Relaxed structures from a DFT study of interstitial O in amorphous In-Ga-Zn oxide (In:Ga:Zn = 3:1:1)

They can include metastable forms and reference structures, such as a clean host or a free molecule. Learned potentials proposed many of the starting structures, and made any amorphous part.

A periodic cell (Ga14In42O99Zn14), relaxed in r2SCAN:
169
Lattice="12.9117 0 0 0 12.9117 0 0 0 12.9117" pbc="T T T"
O 7.931 2.811 0.023
O 0.672 3.393 0.031
O 2.467 5.451 0.033
O 10.669 3.089 0.16
O 12.318 5.939 0.265
O 10.132 7.925 0.267
O 2.108 8.274 0.386
In 12.131 1.714 0.613
O 10.915 12.748 0.691
O 9.035 5.615 0.787
O 4.919 9 0.793
O 8.007 12.433 0.776
In 6.05 11.176 0.879
Zn 8.633 9.065 0.963
O 3.752 11.552 1.089
O 0.841 0.502 1.216
In 3.635 6.95 1.176
O 12.101 9.521 1.292
In 3.956 0.782 1.424
In 7.047 1.467 1.437
In 12.737 11.559 1.447
In 0.909 5.136 1.484
Ga 7.242 6.127 1.499
O 3.02 2.718 1.722
In 9.259 3.69 1.662
In 10.936 6.46 1.683
Zn 0.944 8.58 1.921
O 5.44 6.347 2.102
O 5.769 0.059 2.26
O 7.669 7.792 2.383
O 9.33 10.242 2.35
In 9.537 12.432 2.364
O 8.957 1.688 2.526
O 5.88 3.012 2.504
O 10.876 4.575 2.59
O 0.239 6.928 2.701
O 7.837 4.859 2.834
O 2.798 5.655 2.772
In 5.654 8.493 2.805
Zn 2.866 11.252 2.837
O 1.11 10.418 2.866
O 6.423 10.451 2.928
In 4.101 4.028 3.001
O 12.216 1.764 3.142
In 1.492 1.973 3.125
O 3.137 8.221 3.063
Zn 11.013 9.616 3.054
O 11.418 11.711 3.194
O 2.916 0.257 3.26
O 0.811 4.044 3.329
O 3.815 9.559 3.318
O 10.269 7.471 3.376
Zn 8.111 10.215 3.876
Ga 6.742 3.912 3.969
Zn 6.209 12.21 3.953
In 11.793 3.682 4.16
In 1.385 6.052 4.331
In 8.413 7.224 4.296
O 8.264 12.186 4.257
Zn 9.157 2.072 4.406
O 3.207 2.765 4.54
In 12.155 0.112 4.602
O 5.2 4.59 4.797
O 11.829 9.044 4.756
O 7.296 2.392 4.89
Ga 11.369 7.298 4.875
In 0.74 9.939 4.907
O 5.604 8.177 4.964
O 1.128 0.931 5.135
O 12.234 5.734 5.099
In 3.344 0.752 5.329
O 9.959 3.607 5.328
O 7.573 5.701 5.358
In 3.662 8.737 5.367
O 8.21 9.063 5.421
O 5.074 12.546 5.409
O 10.405 0.909 5.461
O 1.707 7.889 5.46
O 2.593 10.592 5.567
Zn 5.725 6.329 5.719
O 12.746 11.532 5.97
O 12.428 3.04 6.194
O 9.999 7.196 6.165
In 9.122 12.374 6.178
In 3.555 3.989 6.274
O 1.69 5.055 6.307
O 3.953 6.213 6.62
Ga 0.828 1.912 6.68
Ga 7.015 2.147 6.657
In 9.06 5.057 6.658
Zn 6.616 9.058 6.815
Ga 9.599 8.904 6.915
O 10.072 10.736 6.851
Zn 10.565 2.436 6.97
In 12.631 5.014 7.041
O 2.611 2.103 7.098
O 7.588 0.38 7.224
O 5.325 1.75 7.263
Ga 2.539 10.633 7.43
In 2.165 7.058 7.463
In 5.466 12.447 7.462
O 7.96 3.397 7.562
O 6.109 7.242 7.598
O 3.404 8.976 7.591
O 3.29 12.296 7.667
O 10.829 4.379 7.837
In 11.978 10.897 7.782
O 0.129 6.879 7.853
O 5.904 10.486 7.923
O 4.58 4.174 8.131
O 8.277 9.058 8.192
O 10.058 1.119 8.331
O 0.313 1.215 8.325
Ga 4.823 6.019 8.41
O 1.002 10.232 8.351
O 11.027 8.966 8.517
O 8.744 5.769 8.623
In 2.274 0.777 8.875
Ga 5.059 2.587 8.913
In 7.428 7.375 9.208
In 8.104 0.726 9.336
Zn 7.413 4.272 9.281
O 3.328 6.8 9.284
Ga 10.158 4.72 9.528
Zn 4.059 8.69 9.469
In 12.194 7.438 9.648
O 5.982 12.796 9.569
O 11.9 11.743 9.676
In 11.613 1.013 9.79
O 6.135 5.699 9.792
O 3.761 1.799 9.9
O 6.685 2.492 9.889
In 9.608 9.787 9.88
In 6.404 10.741 10.039
O 8.393 11.548 10.173
O 5.865 8.722 10.324
O 11.204 3.274 10.392
O 0.714 6.014 10.509
In 0.805 10.603 10.455
O 2.197 12.359 10.489
O 10.891 6.065 10.594
O 8.703 8.065 10.672
O 2.612 9.252 10.731
O 8.792 4.338 10.831
O 9.429 1.088 11.012
O 12.565 8.868 11.125
In 4.448 0.213 11.154
In 2.264 7.078 11.366
O 12.759 1.007 11.551
In 12.401 4.62 11.59
Zn 5.38 5.595 11.587
Ga 9.474 2.824 11.697
O 5.014 11.162 11.684
Zn 6.259 2.737 11.845
In 9.105 6.457 11.839
O 10.287 10.371 11.801
O 4.728 3.868 11.94
O 4.339 7.152 11.993
In 9.397 12.189 12.136
Ga 1.373 0.136 12.158
Ga 5.976 8.335 12.235
O 2.915 1.153 12.434
Ga 11.407 9.115 12.545
In 2.831 3.333 12.587
O 6.925 6.676 12.556
In 3.177 10.051 12.644
O 1.096 11.187 12.554
O 5.577 1.102 12.735
O 7.245 9.709 12.72

A periodic cell (Ga14In42O99Zn14), relaxed in HSE06:
169
Lattice="12.9117 0 0 0 12.9117 0 0 0 12.9117" pbc="T T T"
O 7.915 2.817 0.026
O 2.459 5.455 0.054
O 10.638 3.053 0.176
O 12.277 5.878 0.288
O 10.157 7.926 0.275
O 2.106 8.279 0.355
In 12.127 1.712 0.514
O 10.918 12.746 0.669
O 9.033 5.626 0.807
O 4.911 9.025 0.782
O 8.022 12.424 0.766
In 6.043 11.156 0.877
Zn 8.646 9.049 0.991
O 3.746 11.555 1.074
O 0.802 0.541 1.212
In 3.611 6.95 1.185
O 12.12 9.553 1.28
In 3.967 0.79 1.419
In 7.053 1.44 1.406
In 12.735 11.588 1.445
In 0.902 5.13 1.476
Ga 7.23 6.139 1.521
O 2.984 2.698 1.722
In 9.242 3.684 1.661
In 10.924 6.439 1.702
Zn 0.97 8.596 1.929
O 5.426 6.427 2.102
O 5.775 0.035 2.226
In 9.544 12.438 2.346
O 7.675 7.787 2.423
O 9.333 10.251 2.365
O 8.937 1.677 2.523
O 5.79 2.92 2.5
O 10.816 4.572 2.636
O 0.256 6.914 2.677
O 7.749 4.779 2.775
O 2.808 5.629 2.784
In 5.649 8.499 2.802
Zn 2.875 11.25 2.815
O 6.386 10.447 2.939
O 1.099 10.472 2.874
In 4.045 3.984 3.023
O 2.995 8.254 2.98
Zn 11.037 9.641 3.035
In 1.45 1.947 3.103
O 2.915 0.27 3.241
O 12.208 1.758 3.229
O 11.413 11.746 3.186
O 0.792 4.034 3.294
O 3.748 9.478 3.303
O 10.277 7.474 3.379
Ga 6.686 3.818 3.913
Zn 8.088 10.232 3.862
Zn 6.196 12.236 3.946
In 11.797 3.685 4.165
In 1.391 6.06 4.313
In 8.439 7.287 4.334
O 8.25 12.19 4.25
Zn 9.171 2.061 4.408
In 12.143 0.111 4.631
O 3.172 2.775 4.558
O 11.884 9.042 4.707
O 5.209 4.558 4.782
O 7.304 2.37 4.889
Ga 11.384 7.317 4.867
In 0.754 9.971 4.902
O 5.569 8.166 4.953
O 1.137 0.907 5.149
O 12.247 5.752 5.092
In 3.339 0.772 5.297
O 9.971 3.594 5.344
O 7.613 5.758 5.356
In 3.659 8.75 5.38
O 8.194 9.104 5.439
O 5.058 12.573 5.41
O 10.389 0.885 5.49
O 1.742 7.874 5.458
O 2.595 10.585 5.586
Zn 5.737 6.312 5.696
O 12.723 11.518 5.978
O 12.452 3.053 6.204
O 10.025 7.249 6.16
In 9.103 12.344 6.154
In 3.554 3.99 6.285
O 1.694 5.059 6.29
O 3.974 6.175 6.627
Ga 0.853 1.921 6.672
Ga 7.033 2.134 6.658
In 9.049 5.041 6.653
Zn 6.617 9.049 6.841
Ga 9.6 8.92 6.936
O 10.073 10.742 6.866
Zn 10.579 2.443 6.976
In 12.636 5.032 7.024
O 2.637 2.083 7.086
O 7.617 0.376 7.232
O 5.355 1.736 7.273
In 2.187 7.038 7.45
O 7.95 3.405 7.548
Ga 2.542 10.618 7.45
In 5.463 12.454 7.462
O 6.108 7.238 7.61
O 3.409 8.965 7.59
O 3.311 12.258 7.717
O 10.84 4.411 7.832
In 11.979 10.892 7.799
O 0.165 6.86 7.882
O 5.924 10.506 7.92
O 4.581 4.154 8.135
O 8.283 9.036 8.213
O 0.353 1.248 8.329
O 10.073 1.17 8.377
Ga 4.829 6 8.409
O 1.002 10.231 8.36
O 11.023 8.983 8.545
O 8.745 5.758 8.613
In 2.294 0.765 8.868
Ga 5.074 2.574 8.912
In 7.428 7.35 9.21
In 8.117 0.713 9.341
Zn 7.43 4.266 9.285
O 3.337 6.791 9.274
Ga 10.176 4.736 9.528
Zn 4.066 8.671 9.477
O 6.002 12.8 9.565
In 12.211 7.459 9.65
O 11.95 11.776 9.66
In 11.65 1.026 9.763
O 6.137 5.69 9.793
O 3.779 1.773 9.889
O 6.692 2.494 9.891
In 9.577 9.75 9.903
In 6.399 10.75 10.029
O 8.391 11.528 10.176
O 5.873 8.736 10.338
O 11.228 3.303 10.404
O 0.724 6.06 10.539
In 0.815 10.617 10.457
O 2.206 12.364 10.487
O 10.9 6.091 10.581
O 8.684 8.029 10.682
O 2.624 9.268 10.733
O 8.814 4.348 10.834
O 9.399 1.087 11.026
O 12.566 8.893 11.118
In 4.459 0.213 11.155
In 2.278 7.099 11.379
O 12.78 1.003 11.518
In 12.425 4.649 11.565
Zn 5.377 5.601 11.59
Ga 9.457 2.823 11.7
O 5.035 11.179 11.683
Zn 6.24 2.745 11.842
O 10.284 10.368 11.789
O 4.708 3.876 11.949
In 9.123 6.452 11.86
O 4.335 7.153 12.006
Ga 1.392 0.14 12.143
In 9.4 12.184 12.126
Ga 5.981 8.334 12.247
O 2.923 1.154 12.435
Ga 11.416 9.129 12.545
In 2.827 3.336 12.601
O 6.922 6.673 12.579
In 3.186 10.05 12.639
O 1.097 11.212 12.554
O 5.572 1.108 12.73
O 7.248 9.692 12.76
O 0.677 3.398 12.891

A periodic cell (Ga14In42O99Zn14, charge -1, net moment 1 μB), relaxed in r2SCAN:
169
Lattice="12.9117 0 0 0 12.9117 0 0 0 12.9117" pbc="T T T"
O 7.855 2.834 0.036
O 10.613 3.027 0.098
O 0.653 3.457 0.117
O 12.326 6.037 0.2
O 10.071 7.966 0.203
O 2.134 8.277 0.463
In 12.142 1.764 0.675
O 8.985 5.588 0.693
O 10.936 12.748 0.703
O 4.869 8.773 0.801
In 6.105 11.323 0.849
O 8.029 12.48 0.77
Zn 8.53 9.016 1.002
In 3.697 6.879 1.063
O 12.046 9.572 1.198
O 3.819 11.494 1.207
O 0.852 0.525 1.26
Ga 7.15 6.013 1.339
In 3.943 0.75 1.495
In 7.045 1.511 1.492
In 0.893 5.214 1.472
In 12.76 11.582 1.466
In 10.895 6.487 1.582
O 3.082 2.754 1.749
In 9.279 3.703 1.659
O 5.346 5.754 1.734
Zn 0.82 8.619 1.853
O 7.413 7.69 2.247
O 5.781 0.111 2.313
O 9.306 10.211 2.321
In 9.525 12.428 2.363
O 8.991 1.725 2.526
O 10.947 4.589 2.48
O 6.004 3.004 2.593
O 0.191 6.95 2.656
O 2.842 5.836 2.779
In 5.576 8.732 2.798
In 4.229 4.15 2.865
O 7.876 4.943 2.876
O 1.069 10.403 2.864
O 6.513 10.543 2.874
Zn 10.986 9.678 3.046
Zn 2.936 11.125 2.957
O 12.253 1.801 3.148
In 1.555 2.017 3.168
O 11.411 11.732 3.191
O 2.902 0.201 3.294
O 0.85 4.101 3.306
O 10.105 7.388 3.281
O 3.645 9.348 3.314
Zn 8.204 10.183 3.955
Zn 6.277 12.245 3.979
In 11.807 3.712 4.11
Ga 6.804 3.916 4.074
In 8.242 6.926 4.066
O 8.287 12.238 4.204
In 1.37 6.079 4.297
Zn 9.138 1.952 4.453
O 3.223 2.746 4.485
O 11.897 8.889 4.539
In 12.138 0.138 4.607
Ga 11.26 7.22 4.722
O 5.171 4.589 4.755
O 5.449 7.926 4.756
In 0.658 9.94 4.918
O 7.32 2.37 4.971
O 12.216 5.728 5.044
O 7.52 8.735 5.116
O 1.118 0.867 5.162
In 3.382 0.733 5.331
O 9.983 3.583 5.255
In 3.647 8.844 5.312
O 7.517 5.521 5.389
O 1.735 7.914 5.378
O 5.105 12.498 5.424
O 10.379 0.818 5.521
O 2.479 10.676 5.547
O 9.552 10.077 5.582
Zn 5.71 6.279 5.748
O 9.919 7.121 6.041
O 12.436 11.428 5.966
O 12.493 3.066 6.147
In 9.222 12.075 6.132
In 3.563 3.992 6.204
O 1.696 5.088 6.255
O 3.944 6.21 6.612
Ga 0.882 1.931 6.656
In 9.071 5.036 6.671
Ga 7.116 2.086 6.756
Zn 10.646 2.485 6.865
Ga 9.79 8.782 6.891
Zn 6.658 9.072 6.894
O 2.668 2.123 7.048
In 12.662 5.054 6.999
O 7.713 0.316 7.22
O 5.393 1.74 7.302
In 2.179 7.091 7.395
Ga 2.517 10.686 7.406
O 3.416 9.04 7.524
In 5.509 12.468 7.481
O 8.062 3.365 7.597
O 6.088 7.26 7.572
O 3.29 12.338 7.584
O 10.859 4.481 7.762
O 0.137 6.942 7.788
O 5.965 10.502 7.936
O 8.345 8.968 8.015
In 11.987 11.151 7.955
O 4.548 4.176 8.081
O 9.871 11.566 8.095
O 0.416 1.184 8.278
O 11.06 9.072 8.337
O 10.365 1.483 8.432
Ga 4.804 6.006 8.39
O 1.008 10.303 8.359
O 8.759 5.754 8.647
In 2.358 0.795 8.863
Ga 5.035 2.616 8.928
In 8.782 0.315 9.072
O 3.316 6.85 9.225
In 7.438 7.352 9.165
Zn 7.466 4.226 9.303
Zn 4.062 8.704 9.427
Ga 10.281 4.678 9.508
In 12.199 7.503 9.581
O 5.666 12.737 9.573
O 6.134 5.7 9.744
In 9.503 9.913 9.684
O 12.177 11.943 9.849
In 11.859 1.238 9.862
O 3.687 1.924 9.951
O 6.561 2.623 9.953
In 6.27 10.805 10.1
O 11.591 3.43 10.227
O 5.859 8.75 10.288
O 8.231 11.565 10.325
O 0.737 6.113 10.443
O 10.894 6.134 10.536
In 0.893 10.643 10.49
O 2.278 12.407 10.528
O 8.717 8.147 10.572
O 8.936 4.226 10.765
O 2.648 9.281 10.758
O 9.558 1.045 10.984
O 12.571 8.908 11.072
In 4.378 0.236 11.179
In 2.268 7.136 11.326
Zn 5.369 5.541 11.521
O 12.882 1.144 11.646
In 12.505 4.708 11.56
O 10.303 10.417 11.61
Ga 9.31 2.715 11.748
In 9.118 6.51 11.746
Zn 6.156 2.669 11.838
O 4.968 11.152 11.8
O 4.331 7.123 11.871
O 4.694 3.876 12.046
Ga 1.406 0.154 12.217
Ga 5.964 8.318 12.18
In 9.431 12.188 12.151
O 6.939 6.677 12.411
Ga 11.344 9.167 12.447
O 2.934 1.161 12.521
In 2.799 3.336 12.621
O 1.169 11.207 12.599
In 3.2 10.051 12.729
O 5.582 1.027 12.777
O 7.165 9.706 12.758
O 2.412 5.477 12.894

A periodic cell (Ga14In42O99Zn14, charge -1, net moment 1 μB), relaxed in HSE06:
169
Lattice="12.9117 0 0 0 12.9117 0 0 0 12.9117" pbc="T T T"
O 7.839 2.836 0.045
O 2.401 5.486 0.003
O 10.582 2.985 0.111
O 0.656 3.46 0.086
O 12.286 5.989 0.212
O 10.078 7.967 0.209
O 2.147 8.286 0.463
In 12.135 1.756 0.626
O 8.976 5.585 0.691
O 10.916 12.741 0.696
O 4.865 8.749 0.819
O 8.024 12.477 0.768
In 6.106 11.321 0.859
Zn 8.526 9.003 1.029
In 3.695 6.872 1.068
O 0.818 0.533 1.24
O 12.044 9.599 1.179
O 3.814 11.492 1.204
Ga 7.132 6.008 1.331
In 3.939 0.749 1.486
In 7.033 1.51 1.49
In 0.882 5.219 1.459
In 12.751 11.598 1.457
In 10.876 6.464 1.587
O 3.08 2.755 1.749
In 9.264 3.693 1.654
O 5.332 5.718 1.697
Zn 0.812 8.631 1.836
O 5.775 0.106 2.299
O 7.386 7.671 2.264
O 9.308 10.215 2.332
In 9.518 12.431 2.358
O 8.97 1.722 2.529
O 10.907 4.578 2.498
O 5.986 2.978 2.611
O 0.205 6.948 2.631
O 2.861 5.843 2.795
In 5.568 8.751 2.81
In 4.228 4.153 2.863
O 7.853 4.926 2.866
O 1.051 10.416 2.863
O 6.511 10.546 2.886
Zn 2.92 11.131 2.948
Zn 11.004 9.715 3.036
O 12.278 1.808 3.185
In 1.548 2.038 3.162
O 11.413 11.765 3.184
O 2.891 0.228 3.275
O 0.836 4.118 3.277
O 10.094 7.358 3.283
O 3.649 9.364 3.326
In 8.24 6.885 4.042
Zn 8.204 10.189 3.963
Zn 6.279 12.265 3.98
In 11.812 3.717 4.108
Ga 6.794 3.896 4.074
O 8.292 12.242 4.207
In 1.368 6.086 4.278
Zn 9.148 1.951 4.458
O 3.206 2.783 4.469
O 11.905 8.886 4.51
In 12.151 0.142 4.618
O 5.178 4.594 4.747
Ga 11.249 7.23 4.723
O 5.456 7.966 4.775
In 0.65 9.944 4.911
O 7.337 2.381 4.996
O 12.221 5.744 5.029
O 7.511 8.695 5.115
O 1.127 0.867 5.171
In 3.394 0.78 5.291
O 10.005 3.578 5.266
In 3.629 8.839 5.304
O 7.535 5.521 5.392
O 1.736 7.901 5.375
O 5.097 12.548 5.424
O 10.389 0.806 5.525
O 9.526 10.078 5.601
O 2.461 10.65 5.556
Zn 5.717 6.291 5.74
O 12.441 11.421 5.969
O 12.522 3.081 6.148
O 9.934 7.127 6.053
In 9.236 12.069 6.13
In 3.565 4.014 6.194
O 1.696 5.094 6.234
Ga 0.922 1.957 6.647
O 3.95 6.2 6.612
In 9.076 5.023 6.678
Ga 7.146 2.072 6.778
Zn 10.675 2.486 6.871
Ga 9.78 8.783 6.896
Zn 6.645 9.058 6.921
O 2.718 2.106 7.008
In 12.661 5.071 6.974
O 7.748 0.308 7.237
O 5.433 1.73 7.331
In 2.192 7.082 7.385
Ga 2.511 10.662 7.409
O 3.417 9.024 7.515
In 5.493 12.475 7.483
O 8.094 3.352 7.608
O 6.087 7.249 7.586
O 3.293 12.298 7.613
O 10.873 4.495 7.762
O 0.168 6.917 7.821
O 5.979 10.524 7.928
O 8.341 8.946 8.027
In 11.989 11.109 7.952
O 4.547 4.17 8.069
O 9.888 11.542 8.09
O 0.482 1.274 8.297
O 11.05 9.062 8.345
O 10.409 1.465 8.438
Ga 4.803 5.995 8.39
O 1.008 10.277 8.367
O 8.762 5.743 8.644
In 2.389 0.776 8.853
Ga 5.033 2.619 8.931
In 8.841 0.28 9.062
O 3.318 6.841 9.217
In 7.442 7.328 9.166
Zn 7.481 4.217 9.311
Zn 4.058 8.686 9.437
Ga 10.296 4.682 9.511
In 12.21 7.509 9.588
O 5.624 12.722 9.577
O 6.133 5.697 9.741
In 9.482 9.892 9.684
In 11.914 1.255 9.833
O 12.226 11.966 9.803
O 3.689 1.913 9.941
O 6.54 2.649 9.969
In 6.256 10.816 10.091
O 11.617 3.446 10.227
O 5.854 8.769 10.303
O 8.223 11.547 10.304
O 10.896 6.147 10.527
O 0.742 6.154 10.483
In 0.9 10.652 10.486
O 2.283 12.412 10.531
O 8.707 8.126 10.571
O 8.958 4.218 10.766
O 2.648 9.287 10.772
O 9.509 1.033 10.983
O 12.551 8.931 11.059
In 4.372 0.236 11.188
In 2.276 7.157 11.346
In 12.527 4.722 11.544
Zn 5.357 5.552 11.515
O 12.876 1.129 11.631
O 10.288 10.427 11.593
Ga 9.285 2.7 11.749
Zn 6.127 2.685 11.848
In 9.131 6.515 11.756
O 4.982 11.161 11.818
O 4.322 7.131 11.876
O 4.656 3.887 12.024
In 9.413 12.188 12.147
Ga 1.407 0.153 12.207
Ga 5.965 8.323 12.191
O 6.938 6.682 12.414
Ga 11.329 9.184 12.439
O 2.926 1.162 12.524
In 2.792 3.34 12.636
O 1.17 11.213 12.593
In 3.207 10.054 12.73
O 5.561 1.043 12.784
O 7.154 9.698 12.797

A periodic cell (Ga14In42O99Zn14, charge -2), relaxed in r2SCAN:
169
Lattice="12.9117 0 0 0 12.9117 0 0 0 12.9117" pbc="T T T"
O 7.853 2.839 0.028
O 2.425 5.489 0.015
O 10.608 3.025 0.086
O 0.656 3.461 0.104
O 12.327 6.031 0.197
O 10.075 7.973 0.199
O 2.14 8.294 0.495
In 12.136 1.764 0.667
O 8.978 5.601 0.687
O 10.934 12.745 0.702
O 4.9 8.79 0.838
O 8.029 12.47 0.768
In 6.116 11.285 0.875
Zn 8.54 9.006 1.023
In 3.701 6.909 1.101
O 12.044 9.586 1.228
O 3.835 11.494 1.21
O 0.855 0.546 1.27
Ga 7.135 6.015 1.328
In 3.954 0.749 1.488
In 7.047 1.506 1.479
In 0.893 5.213 1.47
In 12.763 11.596 1.474
In 9.277 3.709 1.64
In 10.904 6.492 1.572
O 3.084 2.751 1.737
O 5.338 5.743 1.736
Zn 0.817 8.635 1.888
O 5.792 0.094 2.302
O 7.38 7.683 2.263
O 9.304 10.226 2.318
In 9.526 12.438 2.366
O 8.988 1.736 2.515
O 10.946 4.587 2.466
O 6 2.991 2.599
O 0.21 6.935 2.647
O 2.861 5.845 2.814
In 4.222 4.143 2.86
O 7.868 4.931 2.861
In 5.567 8.73 2.885
O 1.066 10.433 2.882
O 6.528 10.527 2.936
Zn 2.937 11.116 2.949
O 12.24 1.801 3.146
In 1.548 2.006 3.148
Zn 10.974 9.716 3.076
O 11.42 11.758 3.201
O 2.911 0.199 3.286
O 0.852 4.089 3.289
O 10.121 7.376 3.271
O 3.589 9.296 3.261
In 8.26 6.873 4.032
Zn 8.243 10.18 3.991
Zn 6.302 12.263 3.985
In 11.802 3.709 4.103
Ga 6.797 3.918 4.082
O 8.29 12.28 4.202
In 1.37 6.061 4.305
Zn 9.132 1.968 4.441
O 3.231 2.755 4.468
O 11.951 8.858 4.467
In 12.143 0.15 4.63
O 5.161 4.612 4.738
Ga 11.283 7.214 4.715
O 5.411 8.095 4.935
In 0.627 9.984 4.938
O 7.311 2.367 4.972
O 12.226 5.713 5.033
O 1.125 0.899 5.152
O 9.971 3.601 5.243
O 7.844 8.638 5.186
In 3.387 0.747 5.32
In 3.543 8.831 5.282
O 7.49 5.5 5.378
O 1.672 7.895 5.407
O 5.1 12.504 5.407
O 10.39 0.865 5.521
O 9.812 10.261 5.497
O 2.473 10.672 5.553
Zn 5.675 6.313 5.705
O 9.966 7.07 6.035
O 12.515 11.484 6.02
O 12.484 3.071 6.136
In 9.248 12.127 6.144
In 3.565 3.995 6.198
O 1.682 5.052 6.252
Ga 9.313 8.777 6.439
Ga 0.901 1.971 6.649
O 3.924 6.181 6.619
In 9.062 5.043 6.664
Zn 6.452 8.988 6.718
Ga 7.119 2.081 6.76
Zn 10.643 2.498 6.873
O 2.696 2.111 7.027
In 12.645 5.062 7.002
O 7.716 0.318 7.228
O 5.398 1.718 7.298
In 2.175 7.077 7.422
Ga 2.524 10.671 7.42
O 3.401 9.017 7.541
In 5.513 12.441 7.459
O 8.05 3.373 7.592
O 6.078 7.211 7.562
O 3.293 12.326 7.585
O 10.846 4.466 7.761
O 0.151 6.909 7.831
O 5.965 10.462 7.864
O 8.335 8.978 7.958
In 11.957 11.031 7.97
O 4.56 4.155 8.078
O 9.872 11.578 8.105
O 0.449 1.306 8.306
O 10.35 1.496 8.443
Ga 4.801 5.984 8.393
O 1.031 10.284 8.38
O 8.751 5.751 8.642
O 11.183 9.109 8.601
In 2.358 0.778 8.861
Ga 5.042 2.595 8.92
In 8.791 0.289 9.084
In 7.44 7.369 9.117
O 3.322 6.825 9.245
Zn 7.456 4.229 9.303
Zn 4.042 8.682 9.443
Ga 10.271 4.686 9.507
In 12.204 7.543 9.622
In 9.514 9.869 9.625
O 5.665 12.701 9.553
O 6.135 5.702 9.749
In 11.867 1.23 9.848
O 12.232 11.977 9.811
O 3.701 1.899 9.943
O 6.565 2.61 9.949
In 6.274 10.774 10.059
O 11.573 3.426 10.231
O 5.844 8.741 10.289
O 8.231 11.524 10.318
O 0.738 6.116 10.466
O 10.885 6.135 10.546
In 0.883 10.638 10.502
O 2.292 12.4 10.533
O 8.663 8.152 10.566
O 8.926 4.216 10.758
O 2.658 9.287 10.779
O 9.542 1.02 10.998
In 4.393 0.217 11.176
O 12.689 8.867 11.203
In 2.23 7.168 11.377
Zn 5.339 5.571 11.51
O 12.882 1.145 11.648
In 12.492 4.709 11.552
O 10.338 10.405 11.589
Ga 9.308 2.702 11.732
In 9.105 6.528 11.737
Zn 6.149 2.688 11.831
O 4.994 11.143 11.802
O 4.315 7.151 11.899
O 4.681 3.89 12.019
In 9.427 12.143 12.147
Ga 1.412 0.161 12.21
Ga 5.965 8.328 12.193
O 6.926 6.679 12.416
O 2.94 1.161 12.515
Ga 11.368 9.178 12.466
In 2.797 3.342 12.616
O 1.18 11.225 12.616
In 3.213 10.054 12.736
O 5.577 1.05 12.772
O 7.185 9.699 12.772
